Relaxed point defects in LiCs2Ge3As (P213)

Each is one defect in a periodic cell, named by the atoms that it adds and removes. Nearby atoms may have rearranged, and its site needn't be the most stable one. Unless it was free, the lattice is the bulk crystal's, which may come from another functional.

As in place of one Cs atom (As9Cs15Ge24Li8, charge +1, atomic moments summing to 0.4 μB), loosely relaxed in r2SCAN:
56
Lattice="9.5884 9.5884 0 9.5884 0 -9.5884 0 9.5884 -9.5884" pbc="T T T"
As 10.416 10.382 -18.352
Ge 13.363 13.547 -18.369
Ge 15.127 15.351 -18.371
Ge 18.232 18.211 -18.349
Li 11.957 11.9 -16.871
Li 16.746 16.71 -16.809
Ge 13.526 10.421 -15.392
Ge 15.203 18.37 -15.43
Ge 10.531 13.397 -15.292
As 18.355 15.248 -15.31
Cs 9.378 9.347 -14.341
Cs 14.965 15.046 -13.705
As 13.42 18.413 -13.651
Ge 10.565 5.577 -13.584
As 13.572 8.649 -13.628
Ge 15.319 10.417 -13.598
Ge 5.632 10.528 -13.63
Ge 8.75 13.393 -13.502
Ge 18.37 13.442 -13.542
Ge 10.529 15.159 -13.485
Li 12.091 7.134 -12.285
Cs 12.101 11.897 -12.226
Li 16.752 11.964 -12.06
Li 7.004 12.087 -12.103
Li 11.971 16.841 -12.125
Ge 10.491 8.49 -10.699
Ge 13.384 5.698 -10.593
Ge 8.639 10.363 -10.648
Ge 18.238 10.395 -10.556
As 5.604 13.519 -10.492
Ge 10.447 18.186 -10.52
As 15.237 13.386 -10.363
Ge 13.372 15.296 -10.377
As 8.221 7.886 -9.939
Cs 9.599 4.555 -9.728
Cs 14.408 9.498 -9.678
Cs 4.764 9.588 -9.735
Cs 9.458 14.288 -9.581
As 10.638 10.23 -8.961
Ge 5.757 5.756 -8.895
Ge 13.336 13.378 -8.811
Ge 8.381 9.6 -8.166
Li 11.83 11.882 -7.339
Cs 7.286 2.343 -7.162
Li 7.336 7.086 -7.228
Cs 12.008 7.041 -7.057
Cs 2.327 7.239 -7.136
Cs 6.749 12.443 -6.875
Ge 5.776 8.679 -5.828
Ge 13.433 10.585 -5.843
Ge 10.474 13.399 -5.814
As 8.752 5.601 -5.679
Cs 4.796 4.8 -4.883
Cs 9.585 9.587 -4.679
Cs 2.423 2.352 -2.427
Cs 7.177 7.095 -2.446

As in place of one Cs atom (As9Cs15Ge24Li8, charge +3, atomic moments summing to 0.4 μB), loosely relaxed in r2SCAN:
56
Lattice="9.5884 9.5884 0 9.5884 0 -9.5884 0 9.5884 -9.5884" pbc="T T T"
As 10.444 10.378 -18.312
Ge 13.441 13.494 -18.291
Ge 15.195 15.305 -18.316
Ge 18.262 18.205 -18.318
Li 11.971 11.903 -16.839
Li 16.72 16.755 -16.802
Ge 15.22 18.338 -15.382
Ge 13.527 10.49 -15.345
Ge 10.564 13.423 -15.276
As 18.311 15.228 -15.328
Cs 9.357 9.39 -14.361
Cs 14.622 14.692 -14.131
As 13.409 18.423 -13.655
Ge 5.622 10.521 -13.614
As 13.485 8.762 -13.524
Ge 15.31 10.458 -13.55
Ge 18.384 13.318 -13.523
Ge 8.754 13.41 -13.501
Ge 10.51 15.19 -13.468
Ge 10.209 5.733 -13.382
Li 12.153 7.155 -12.176
Cs 12.009 11.924 -12.241
Li 11.96 16.921 -12.179
Li 6.987 12.108 -12.122
Li 16.764 11.904 -11.966
Ge 10.595 8.793 -10.839
Ge 8.518 10.382 -10.624
Ge 13.394 5.667 -10.491
Ge 18.293 10.395 -10.527
As 5.635 13.514 -10.47
Ge 10.487 18.163 -10.47
As 8.369 7.758 -10.393
Ge 13.448 15.489 -10.37
As 15.401 13.431 -10.229
Cs 4.734 9.637 -9.755
Cs 9.697 4.528 -9.58
Cs 14.428 9.483 -9.641
Cs 9.453 14.378 -9.639
Ge 6.085 6.065 -9.307
Ge 13.306 13.458 -9.052
As 10.463 10.246 -8.861
Ge 8.329 9.075 -8.344
Li 11.876 11.886 -7.379
Cs 7.357 2.265 -7.057
Cs 12.031 7.097 -7.057
Cs 6.933 12.158 -7.094
Li 7.212 7.091 -6.98
Cs 2.284 7.353 -7.036
Ge 13.457 10.572 -5.873
Ge 10.419 13.422 -5.795
As 8.766 5.589 -5.694
Ge 5.664 8.641 -5.716
Cs 9.583 9.524 -4.766
Cs 4.776 4.769 -4.734
Cs 2.454 2.301 -2.37
Cs 7.169 7.119 -2.402

As in place of one Cs atom (As9Cs15Ge24Li8, charge -1, atomic moments summing to 0.5 μB), loosely relaxed in r2SCAN:
56
Lattice="9.5884 9.5884 0 9.5884 0 -9.5884 0 9.5884 -9.5884" pbc="T T T"
As 10.403 10.396 -18.44
Ge 13.439 13.503 -18.369
Ge 15.202 15.281 -18.369
Ge 18.223 18.227 -18.393
Li 11.916 11.909 -16.904
Li 16.768 16.694 -16.795
Ge 13.517 10.379 -15.491
Ge 10.393 13.44 -15.404
As 18.374 15.149 -15.371
Ge 15.2 18.364 -15.434
Cs 9.408 9.394 -14.181
As 13.5 8.636 -13.68
Ge 15.29 10.369 -13.685
Ge 18.366 13.344 -13.596
Ge 8.675 13.36 -13.555
Ge 10.392 15.188 -13.584
As 13.426 18.356 -13.636
Ge 5.698 10.41 -13.514
Ge 10.356 5.684 -13.409
Cs 15.864 15.837 -12.933
Cs 12.223 12.128 -12.547
Li 11.983 16.719 -12.156
Li 11.961 7.266 -12.087
Li 16.641 11.98 -12.104
Li 7.125 11.963 -11.984
Ge 13.403 5.719 -10.552
Ge 18.199 10.405 -10.619
As 5.611 13.524 -10.57
Ge 10.408 18.19 -10.606
Ge 8.829 10.594 -10.486
As 15.065 13.33 -10.464
Ge 13.272 15.124 -10.457
Ge 10.582 8.853 -10.45
As 7.367 7.369 -9.821
Cs 9.617 4.685 -9.71
Cs 14.362 9.518 -9.674
Cs 4.708 9.626 -9.738
Cs 9.469 14.38 -9.674
As 11.022 11.073 -9.24
Ge 13.111 13.167 -8.87
Ge 5.597 5.619 -8.756
Ge 8.854 8.898 -8.509
Li 7.235 7.072 -7.265
Cs 7.2 2.333 -7.242
Cs 2.307 7.18 -7.194
Cs 7.052 12.14 -7.105
Cs 12.087 7.025 -7.038
Li 11.757 11.795 -7.021
Ge 5.693 8.579 -5.866
As 8.573 5.575 -5.717
Ge 13.515 10.626 -5.716
Ge 10.692 13.541 -5.624
Cs 4.783 4.779 -4.881
Cs 9.559 9.516 -4.797
Cs 7.117 7.111 -2.456
Cs 2.412 2.354 -2.405

As in place of one Cs atom (As9Cs15Ge24Li8, charge -3, atomic moments summing to 0.5 μB), loosely relaxed in r2SCAN:
56
Lattice="9.5884 9.5884 0 9.5884 0 -9.5884 0 9.5884 -9.5884" pbc="T T T"
As 10.418 10.415 -18.331
Ge 18.237 18.247 -18.308
Ge 13.454 13.51 -18.237
Ge 15.225 15.285 -18.23
Li 11.94 11.909 -16.776
Li 16.784 16.747 -16.686
Ge 13.579 10.414 -15.358
Ge 15.126 18.459 -15.409
Ge 10.432 13.482 -15.29
As 18.388 15.146 -15.29
Cs 9.134 9.173 -13.887
Cs 14.926 14.976 -13.663
As 13.329 18.478 -13.66
As 13.568 8.663 -13.552
Ge 15.372 10.391 -13.577
Ge 5.563 10.583 -13.577
Ge 18.425 13.325 -13.565
Ge 10.553 5.542 -13.506
Ge 8.648 13.462 -13.504
Ge 10.414 15.249 -13.494
Cs 11.877 11.823 -12.181
Li 11.918 7.285 -12.01
Li 12.011 16.755 -12.017
Li 7.199 11.929 -11.917
Li 16.676 12.078 -11.916
As 7.409 7.271 -11.446
Ge 18.227 10.436 -10.524
Ge 10.439 18.221 -10.502
Ge 13.437 5.718 -10.435
As 5.65 13.509 -10.421
Ge 10.593 8.806 -10.327
Ge 8.799 10.562 -10.334
As 14.793 13.118 -10.281
Ge 13.168 15.051 -10.265
Ge 6.089 5.912 -9.876
Cs 4.928 9.401 -9.885
Cs 9.595 4.874 -9.793
Cs 14.251 9.526 -9.604
Cs 9.549 14.265 -9.568
Ge 8.324 8.28 -9.344
As 10.66 10.664 -8.638
Ge 4.517 4.573 -8.092
Li 12.202 12.327 -7.611
Li 6.884 6.765 -7.454
Cs 7.185 11.974 -7.159
Cs 7.303 2.354 -7.143
Cs 11.906 7.169 -7.123
Cs 2.271 7.285 -7.024
Ge 5.747 8.572 -5.772
Ge 13.387 10.744 -5.814
Ge 10.643 13.382 -5.771
As 8.629 5.67 -5.7
Cs 9.589 9.579 -5.033
Cs 4.774 4.801 -4.527
Cs 2.383 2.345 -2.276
Cs 7.193 7.152 -2.342

As in place of one Li atom (As9Cs16Ge24Li7, charge +2), relaxed in r2SCAN:
56
Lattice="9.5884 9.5884 0 9.5884 0 -9.5884 0 9.5884 -9.5884" pbc="T T T"
Ge 17.912 17.932 -18.497
Ge 15.528 15.522 -18.408
As 10.117 10.122 -18.064
Ge 13.666 13.9 -17.896
As 11.975 12.064 -17.173
Li 16.845 16.72 -16.514
Ge 13.678 10.871 -15.635
Ge 10.837 13.247 -15.197
Ge 15.255 18.329 -15.237
As 18.365 15.213 -15.141
Cs 9.456 9.464 -14.329
Cs 14.534 14.541 -14.228
As 13.182 9.062 -13.887
Ge 8.833 13.282 -13.721
Ge 10.65 15.178 -13.658
Ge 15.07 10.673 -13.59
Ge 5.679 10.535 -13.466
As 13.49 18.374 -13.454
Ge 10.567 5.607 -13.376
Ge 18.37 13.425 -13.383
Li 12.068 7.313 -12.076
Li 12.03 16.817 -11.995
Cs 7.213 7.151 -11.896
Li 7.16 12.025 -11.917
Li 16.721 12.041 -11.904
Cs 11.981 11.99 -11.784
Ge 10.483 8.666 -10.488
Ge 18.166 10.359 -10.474
Ge 8.683 10.454 -10.508
Ge 10.356 18.157 -10.453
Ge 13.462 5.719 -10.4
As 15.234 13.524 -10.414
Ge 13.448 15.304 -10.433
As 5.602 13.462 -10.299
Cs 4.845 9.51 -9.672
Cs 9.546 4.814 -9.618
Cs 14.309 9.651 -9.541
Cs 9.652 14.315 -9.532
Ge 8.692 8.685 -8.709
As 10.449 10.447 -8.725
Ge 5.642 5.713 -8.645
Ge 13.462 13.526 -8.645
Cs 7.111 2.333 -7.229
Cs 2.271 7.115 -7.16
Li 7.26 7.138 -7.178
Li 11.937 11.947 -7.237
Cs 7.392 12.075 -7.172
Cs 12.012 7.36 -7.131
As 8.965 5.442 -5.929
Ge 5.524 8.832 -5.892
Ge 13.477 10.545 -5.657
Ge 10.555 13.426 -5.587
Cs 4.697 4.688 -4.836
Cs 9.659 9.67 -4.788
Cs 7.166 7.065 -2.69
Cs 2.394 2.316 -2.187

As in place of one Li atom (As9Cs16Ge24Li7, charge -2), loosely relaxed in r2SCAN:
56
Lattice="9.5884 9.5884 0 9.5884 0 -9.5884 0 9.5884 -9.5884" pbc="T T T"
Ge 15.567 15.689 -18.387
Ge 17.989 18.044 -18.349
As 10.309 10.318 -18.163
Ge 13.762 13.869 -18.151
As 12.543 11.849 -17.842
Li 16.869 16.754 -16.477
Ge 13.031 10.575 -15.509
Ge 10.544 13.306 -15.322
Ge 15.231 18.297 -15.207
As 18.318 15.158 -15.121
Cs 9.549 9.591 -14.359
Cs 14.287 14.359 -14.411
Ge 15.069 10.732 -13.88
Ge 8.713 13.446 -13.491
Ge 10.528 15.148 -13.525
Ge 10.556 5.621 -13.379
Ge 5.661 10.503 -13.434
As 13.447 18.361 -13.442
Ge 18.398 13.407 -13.316
As 13.852 8.678 -13.243
Li 12.059 7.381 -12.108
Li 16.67 11.905 -12.058
Cs 11.981 11.888 -11.974
Li 11.891 16.78 -12.009
Cs 7.254 7.015 -11.881
Li 7.127 12.117 -11.925
Ge 10.448 8.655 -10.476
Ge 8.634 10.441 -10.514
As 5.863 13.873 -10.53
Ge 13.453 15.26 -10.465
Ge 13.525 5.919 -10.43
Ge 18.19 10.387 -10.43
As 15.232 13.451 -10.441
Ge 10.35 18.145 -10.376
Cs 4.878 9.367 -9.67
Cs 14.361 9.654 -9.654
Cs 9.609 14.343 -9.608
Cs 9.818 4.579 -9.397
Ge 5.662 5.659 -8.676
Ge 8.651 8.665 -8.705
As 10.398 10.449 -8.722
Ge 13.457 13.492 -8.665
Cs 7.096 12.04 -7.269
Li 11.927 11.935 -7.232
Cs 7.175 2.373 -7.11
Cs 2.251 7.175 -7.09
Li 7.173 7.205 -7.071
Cs 11.948 7.246 -7.072
Ge 5.371 8.811 -5.887
As 8.746 5.598 -5.695
Ge 13.474 10.536 -5.65
Ge 10.547 13.412 -5.569
Cs 9.479 9.644 -4.797
Cs 4.837 4.97 -4.707
Cs 7.355 7.227 -2.592
Cs 2.521 2.355 -2.19

As in place of one Li atom (As9Cs16Ge24Li7, charge +1, atomic moments summing to 0.5 μB), relaxed in r2SCAN:
56
Lattice="9.5884 9.5884 0 9.5884 0 -9.5884 0 9.5884 -9.5884" pbc="T T T"
Ge 15.527 15.605 -18.396
Ge 17.883 17.937 -18.449
As 10.138 10.12 -18.067
Ge 13.776 13.806 -17.961
As 12.205 11.847 -17.499
Li 16.849 16.7 -16.467
Ge 13.662 10.781 -15.741
Ge 10.721 13.374 -15.209
Ge 15.254 18.323 -15.232
As 18.37 15.191 -15.106
Cs 9.479 9.561 -14.343
Cs 14.433 14.514 -14.247
As 13.181 9.048 -13.942
Ge 15.063 10.696 -13.69
Ge 8.765 13.401 -13.577
Ge 5.674 10.529 -13.461
Ge 10.498 15.262 -13.501
As 13.487 18.368 -13.451
Ge 10.571 5.591 -13.339
Ge 18.38 13.402 -13.346
Li 12.093 7.313 -12.08
Li 11.974 16.825 -11.991
Cs 7.239 7.108 -11.902
Cs 11.953 12.012 -11.851
Li 16.698 12.015 -11.915
Li 7.174 12.062 -11.94
Ge 10.496 8.654 -10.498
Ge 8.689 10.442 -10.518
Ge 13.488 5.725 -10.397
Ge 18.16 10.354 -10.449
As 15.222 13.507 -10.416
As 5.752 13.596 -10.365
Ge 13.446 15.304 -10.44
Ge 10.309 18.11 -10.425
Cs 4.899 9.482 -9.71
Cs 9.608 14.334 -9.608
Cs 9.598 4.761 -9.508
Cs 14.283 9.683 -9.511
Ge 5.643 5.706 -8.654
Ge 8.7 8.668 -8.721
As 10.458 10.432 -8.733
Ge 13.453 13.526 -8.646
Cs 7.164 2.378 -7.161
Cs 2.256 7.086 -7.165
Li 7.264 7.124 -7.161
Li 11.921 11.952 -7.232
Cs 7.407 12.077 -7.184
Cs 11.992 7.269 -7.086
Ge 5.577 8.813 -5.908
As 8.838 5.555 -5.779
Ge 13.474 10.537 -5.659
Ge 10.566 13.407 -5.549
Cs 4.749 4.709 -4.815
Cs 9.647 9.61 -4.776
Cs 7.09 7.169 -2.703
Cs 2.437 2.299 -2.175

As in place of one Li atom (As9Cs16Ge24Li7, charge -1, atomic moments summing to 0.5 μB), loosely relaxed in r2SCAN:
56
Lattice="9.5884 9.5884 0 9.5884 0 -9.5884 0 9.5884 -9.5884" pbc="T T T"
Ge 15.541 15.64 -18.374
Ge 18.019 18.093 -18.373
As 10.278 10.295 -18.168
Ge 13.896 13.764 -18.147
As 12.615 11.851 -17.732
Li 16.899 16.76 -16.545
Ge 13.05 10.648 -15.319
Ge 10.436 13.441 -15.316
Ge 15.26 18.289 -15.245
As 18.334 15.188 -15.145
Cs 9.566 9.616 -14.376
Cs 14.276 14.352 -14.385
Ge 15.111 10.653 -13.731
As 13.614 8.66 -13.487
Ge 5.669 10.493 -13.468
Ge 8.666 13.503 -13.46
Ge 10.463 15.237 -13.493
As 13.479 18.328 -13.475
Ge 10.534 5.607 -13.371
Ge 18.362 13.406 -13.369
Li 12.057 7.286 -12.052
Li 16.682 11.949 -12.011
Li 11.922 16.791 -12.016
Cs 7.215 7.053 -11.936
Cs 11.932 11.955 -11.94
Li 7.153 12.073 -11.948
As 5.917 13.849 -10.569
Ge 10.451 8.64 -10.495
Ge 8.659 10.442 -10.505
Ge 18.204 10.392 -10.478
Ge 13.429 15.263 -10.459
Ge 13.54 5.819 -10.43
As 15.222 13.472 -10.438
Ge 10.375 18.159 -10.408
Cs 4.912 9.375 -9.714
Cs 14.333 9.652 -9.628
Cs 9.601 14.372 -9.587
Cs 9.725 4.615 -9.398
Ge 5.645 5.677 -8.679
Ge 8.67 8.654 -8.712
As 10.436 10.418 -8.727
Ge 13.454 13.497 -8.657
Li 11.93 11.934 -7.231
Cs 7.219 11.994 -7.188
Cs 7.203 2.379 -7.127
Cs 2.297 7.209 -7.098
Li 7.162 7.204 -7.121
Cs 11.946 7.194 -7.084
Ge 5.457 8.875 -5.903
Ge 13.481 10.505 -5.68
As 8.645 5.689 -5.63
Ge 10.548 13.423 -5.582
Cs 9.582 9.59 -4.768
Cs 4.828 4.85 -4.741
Cs 7.213 7.269 -2.561
Cs 2.515 2.316 -2.17

As in place of one Ge atom (As9Cs16Ge23Li8, charge -1), relaxed in r2SCAN:
56
Lattice="9.5884 9.5884 0 9.5884 0 -9.5884 0 9.5884 -9.5884" pbc="T T T"
Ge 18.415 18.272 -18.373
Ge 13.541 13.462 -18.281
Ge 15.282 15.271 -18.306
As 9.815 10.907 -17.798
Li 11.98 11.829 -16.975
Li 16.875 16.765 -16.853
Ge 15.338 18.361 -15.353
Ge 13.537 10.532 -15.33
Ge 10.598 13.397 -15.33
As 18.299 15.241 -15.249
Cs 9.564 9.653 -14.422
Cs 14.41 14.359 -14.391
As 13.532 8.733 -13.57
As 13.569 18.265 -13.565
Ge 10.488 5.646 -13.466
Ge 5.676 10.494 -13.506
Ge 15.325 10.47 -13.545
Ge 18.31 13.447 -13.477
Ge 8.864 13.467 -13.491
Ge 10.673 15.196 -13.522
Li 12.009 16.819 -12.074
Cs 7.215 7.12 -11.971
Li 12.017 7.244 -12.044
Li 7.203 12.056 -12.022
Cs 12.038 11.912 -11.913
Li 16.776 11.942 -11.927
As 10.41 18.099 -10.732
Ge 13.44 5.686 -10.461
Ge 10.454 8.647 -10.515
Ge 8.66 10.448 -10.531
Ge 18.396 10.455 -10.467
As 5.679 13.525 -10.515
Ge 13.466 15.291 -10.541
As 15.237 13.483 -10.41
Cs 9.606 14.491 -9.675
Cs 4.752 9.548 -9.626
Cs 14.513 9.579 -9.579
Cs 9.564 4.691 -9.504
Ge 5.611 5.748 -8.71
Ge 8.664 8.665 -8.733
As 10.437 10.421 -8.749
Ge 13.403 13.576 -8.693
Li 11.921 11.941 -7.266
Cs 12.009 7.187 -7.157
Cs 2.321 7.317 -7.187
Cs 7.275 11.991 -7.184
Li 7.263 7.093 -7.144
Cs 6.899 2.705 -6.909
Ge 5.721 8.704 -5.758
As 8.86 5.662 -5.67
Ge 13.464 10.495 -5.695
Ge 10.513 13.46 -5.669
Cs 4.647 4.89 -4.705
Cs 9.623 9.49 -4.703
Cs 7.209 7.138 -2.433
Cs 2.387 2.286 -2.236

As in place of one Ge atom (As9Cs16Ge23Li8, charge -3), loosely relaxed in r2SCAN:
56
Lattice="9.5884 9.5884 0 9.5884 0 -9.5884 0 9.5884 -9.5884" pbc="T T T"
Ge 13.51 13.381 -18.273
Ge 15.347 15.104 -18.343
As 9.756 10.949 -17.728
Ge 17.742 18.637 -17.633
Li 11.933 11.792 -16.892
Li 16.886 16.449 -16.77
Ge 15.705 18.548 -15.861
Ge 13.562 10.553 -15.288
Ge 10.62 13.414 -15.292
As 18.296 15.151 -15.147
Cs 9.596 9.684 -14.316
Cs 14.466 14.385 -14.347
Ge 5.924 10.415 -13.769
As 13.53 8.724 -13.558
Ge 15.348 10.448 -13.496
Ge 8.89 13.543 -13.453
Ge 10.724 15.241 -13.491
Ge 10.484 5.574 -13.386
Ge 18.351 13.32 -13.41
As 13.464 18.68 -13.355
Li 12.127 16.935 -12.25
Li 7.193 12.024 -12.151
Cs 7.17 7.212 -12.078
Li 12.031 7.203 -12.016
Cs 12.037 11.943 -11.916
Li 16.916 11.757 -11.772
As 10.473 17.956 -10.829
Ge 13.455 15.319 -10.656
As 5.592 13.363 -10.565
Ge 10.477 8.654 -10.503
Ge 8.676 10.457 -10.525
As 15.272 13.517 -10.453
Ge 13.463 5.63 -10.436
Ge 18.402 10.046 -10.28
Cs 4.623 9.539 -9.759
Cs 9.617 14.556 -9.657
Cs 14.458 9.604 -9.619
Cs 9.543 4.713 -9.469
Ge 5.588 5.842 -8.812
Ge 13.4 13.657 -8.767
Ge 8.701 8.672 -8.72
As 10.47 10.439 -8.74
Cs 2.058 7.53 -7.351
Li 7.254 7.11 -7.151
Cs 7.307 11.924 -7.167
Li 12.044 11.982 -7.24
Cs 12.199 7.209 -7.065
Cs 6.907 2.899 -6.966
Ge 13.63 10.466 -5.825
As 8.928 5.716 -5.666
Ge 5.718 8.701 -5.738
Ge 10.554 13.41 -5.609
Cs 4.601 4.85 -4.724
Cs 9.785 9.488 -4.666
Cs 7.247 7.133 -2.384
Cs 2.182 2.231 -2.121

As in place of one Ge atom (As17Cs32Ge47Li16, charge +1), relaxed in r2SCAN:
112
Lattice="9.5884 -9.5884 -9.5884 9.5884 9.5884 -9.5884 9.5884 -9.5884 9.5884" pbc="T T T"
Cs 21.546 -2.375 -16.754
Ge 15.316 -0.877 -15.306
Cs 14.408 -4.803 -14.363
Ge 20.11 -3.933 -13.461
As 13.54 -0.865 -13.528
Ge 15.319 0.909 -13.523
Li 16.693 -7.101 -12.019
Li 12.042 -2.36 -12.029
Cs 16.757 -2.428 -12.028
Cs 12.026 2.36 -11.958
Li 16.734 2.435 -11.94
Ge 13.475 -3.898 -10.457
Ge 20.045 -0.932 -10.516
Ge 18.264 0.859 -10.519
Ge 13.45 5.702 -10.457
As 15.257 -5.674 -10.422
As 15.236 3.934 -10.448
Cs 24.048 -9.58 -9.582
Cs 9.584 -4.808 -9.582
Cs 19.186 -4.734 -9.591
Cs 14.385 -0.001 -9.599
Cs 9.59 4.78 -9.579
As 10.447 -8.739 -8.734
As 20.014 -8.742 -8.733
Ge 13.471 -5.667 -8.656
Ge 23.059 -5.664 -8.681
Ge 15.256 -3.873 -8.67
Ge 18.251 -0.924 -8.731
As 10.446 0.848 -8.742
Ge 13.475 3.929 -8.659
Li 11.947 2.344 -7.25
Cs 7.233 -7.159 -7.218
Li 11.937 -7.234 -7.232
Li 21.61 -7.205 -7.204
Cs 16.743 -7.097 -7.164
Li 7.244 -2.453 -7.151
Cs 11.965 -2.376 -7.178
Cs 21.588 -12 -7.113
Li 16.833 -2.449 -7.147
Li 7.253 7.136 -7.144
Ge 15.334 -10.428 -5.751
Ge 13.529 -8.662 -5.72
Ge 23.119 -8.683 -5.717
Ge 20.089 -5.749 -5.677
As 18.332 -3.955 -5.657
Ge 15.295 -0.876 -5.715
Ge 13.527 0.927 -5.717
Ge 10.536 3.872 -5.665
Ge 10.536 -5.693 -5.629
As 8.738 -3.941 -5.639
As 8.749 5.633 -5.648
Cs 9.591 -0.003 -4.875
Cs 14.409 -14.374 -4.797
Cs 9.603 -9.603 -4.8
Cs 14.383 -4.776 -4.77
Cs 23.971 -4.808 -4.8
Cs 19.202 -9.611 -4.727
As 13.564 -10.461 -3.971
Ge 20.11 -13.535 -3.858
Ge 15.324 -8.671 -3.935
Ge 8.726 -5.727 -3.869
Ge 18.316 -5.734 -3.878
Ge 20.112 -3.959 -3.888
As 13.522 -0.841 -3.933
Ge 5.737 0.894 -3.937
Ge 15.319 0.914 -3.933
Ge 8.752 3.854 -3.88
Ge 10.481 -3.911 -3.835
Li 12.046 -11.937 -2.457
Cs 7.109 -2.464 -2.473
Li 12.085 -2.389 -2.487
Li 16.742 -16.74 -2.354
Cs 16.757 -12.022 -2.434
Cs 12.028 -7.236 -2.378
Cs 16.765 -2.432 -2.438
Cs 2.43 2.361 -2.379
Cs 12.066 2.408 -2.414
Li 16.731 -7.143 -2.347
As 15.248 -15.237 -0.862
Ge 13.467 -13.463 -0.874
Ge 20.04 -10.525 -0.92
Ge 18.259 -8.73 -0.927
As 15.218 -5.626 -0.867
As 10.419 -0.893 -0.89
Ge 20.044 -0.934 -0.918
Ge 8.64 0.878 -0.904
Ge 18.267 0.859 -0.928
Ge 13.439 -3.86 -0.831
Cs 14.384 -9.593 -0.009
Cs 9.577 -4.879 0.016
Cs 4.707 -0.008 -0.017
As 10.448 -8.746 0.85
Ge 15.252 -13.46 0.913
Ge 18.25 -10.512 0.861
Ge 13.469 -5.664 0.935
Ge 5.665 -3.865 0.899
Ge 15.251 -3.868 0.927
Ge 8.634 -0.911 0.873
Ge 18.257 -0.924 0.864
Li 11.944 -7.251 2.346
Cs 16.804 -7.161 2.349
Cs 11.967 -11.957 2.419
Cs 7.217 -7.181 2.368
Li 7.211 -2.528 2.486
Ge 15.3 -10.466 3.853
Ge 13.531 -8.665 3.874
Ge 10.535 -5.734 3.941
As 8.763 -3.955 3.939
Cs 9.605 -9.603 4.786
As 13.532 -10.451 5.64
Ge 8.736 -5.733 5.713
Li 12.032 -11.948 7.135

Ge in place of one As atom (As15Cs32Ge49Li16, charge -1), relaxed in r2SCAN:
112
Lattice="9.5884 -9.5884 -9.5884 9.5884 9.5884 -9.5884 9.5884 -9.5884 9.5884" pbc="T T T"
Cs 14.378 -4.799 -14.369
Ge 20.082 -3.931 -13.464
Ge 15.313 0.905 -13.53
Cs 16.755 -2.415 -12.038
Cs 12.004 2.365 -11.964
Cs 11.976 -7.249 -11.923
Li 26.334 -7.21 -11.924
Li 16.722 -7.146 -11.943
Li 16.725 2.441 -11.947
As 24.816 -5.649 -10.458
Ge 23.032 -3.879 -10.458
Ge 20.034 -0.93 -10.512
Ge 18.255 0.863 -10.521
Ge 13.442 5.712 -10.469
As 15.237 -5.639 -10.439
Ge 13.454 -3.872 -10.447
As 15.227 3.937 -10.448
Cs 14.31 -9.576 -9.593
Cs 9.582 -4.866 -9.573
Cs 19.163 -4.806 -9.582
Cs 14.371 0.002 -9.599
Ge 10.468 -8.692 -8.713
As 20.023 -8.738 -8.74
Ge 23.051 -5.666 -8.67
Ge 15.267 -3.837 -8.687
Ge 18.245 -0.918 -8.726
As 10.433 0.849 -8.742
Ge 13.452 3.934 -8.67
Ge 13.486 -5.635 -8.637
Li 21.53 -7.249 -7.251
Li 11.923 2.356 -7.255
Cs 21.542 -11.955 -7.178
Cs 11.917 -11.909 -7.207
Li 11.935 -7.235 -7.244
Cs 16.793 -7.173 -7.238
Cs 11.942 -2.378 -7.177
Cs 21.531 -2.367 -7.166
Li 7.257 7.165 -7.216
Li 7.235 -2.456 -7.149
Li 16.831 -2.439 -7.141
Ge 15.297 -10.45 -5.724
Ge 24.882 -10.473 -5.728
Ge 23.111 -8.669 -5.722
Ge 13.537 -8.64 -5.7
Ge 20.094 -5.742 -5.682
As 18.323 -3.959 -5.658
Ge 15.286 -0.862 -5.733
Ge 13.489 0.918 -5.746
Ge 10.505 3.877 -5.666
As 8.717 5.642 -5.652
Ge 10.536 -5.698 -5.634
As 8.737 -3.943 -5.643
Cs 9.597 -9.588 -4.863
Cs 14.371 -14.367 -4.804
Cs 19.175 -9.6 -4.807
Cs 4.806 -4.803 -4.797
Cs 14.408 -4.77 -4.769
Cs 9.59 -0.012 -4.804
Cs 19.167 -0.017 -4.725
As 13.514 -0.85 -3.959
Ge 15.277 0.941 -3.962
Ge 20.079 -13.528 -3.864
As 13.528 -10.438 -3.944
As 23.107 -10.445 -3.944
Ge 15.329 -8.685 -3.916
Ge 8.726 -5.723 -3.872
Ge 18.313 -5.733 -3.885
Ge 20.111 -3.956 -3.894
Ge 5.713 0.909 -3.933
Ge 8.716 3.858 -3.881
Ge 10.489 -3.911 -3.843
Li 12.025 -11.941 -2.456
Cs 16.749 -12.025 -2.431
Li 21.614 -11.948 -2.449
Cs 12.007 -7.231 -2.385
Li 16.731 -7.143 -2.351
Cs 7.145 -2.417 -2.429
Cs 16.805 -2.365 -2.374
Li 12.033 -2.347 -2.443
Cs 12.012 2.357 -2.376
Ge 20.032 -10.525 -0.922
Ge 18.252 -8.73 -0.932
As 15.218 -5.657 -0.853
Ge 13.443 -3.885 -0.859
Ge 10.446 -0.931 -0.922
Ge 20.063 -0.905 -0.899
Ge 8.663 0.861 -0.932
Ge 18.27 0.887 -0.915
Cs 14.369 -9.588 -0.011
Cs 9.573 -4.806 0.005
Cs 19.151 -4.724 -0.006
Cs 14.449 -0.01 -0.019
As 10.439 -8.736 0.847
Ge 15.242 -13.461 0.907
Ge 18.243 -10.515 0.859
Ge 13.437 -5.685 0.919
Ge 5.643 -3.862 0.905
Ge 15.221 -3.894 0.936
Ge 8.651 -0.921 0.858
Ge 18.265 -0.892 0.892
Cs 16.84 -16.788 2.33
Cs 16.803 -7.165 2.349
Cs 7.21 -7.17 2.359
Li 11.926 -7.247 2.353
Li 7.226 -2.447 2.436
Ge 15.294 -10.462 3.862
Ge 13.512 -8.67 3.873
Ge 10.505 -5.722 3.935
As 8.73 -3.943 3.933
As 13.522 -10.455 5.643
Ge 8.703 -5.728 5.709
Li 11.958 -11.916 7.162
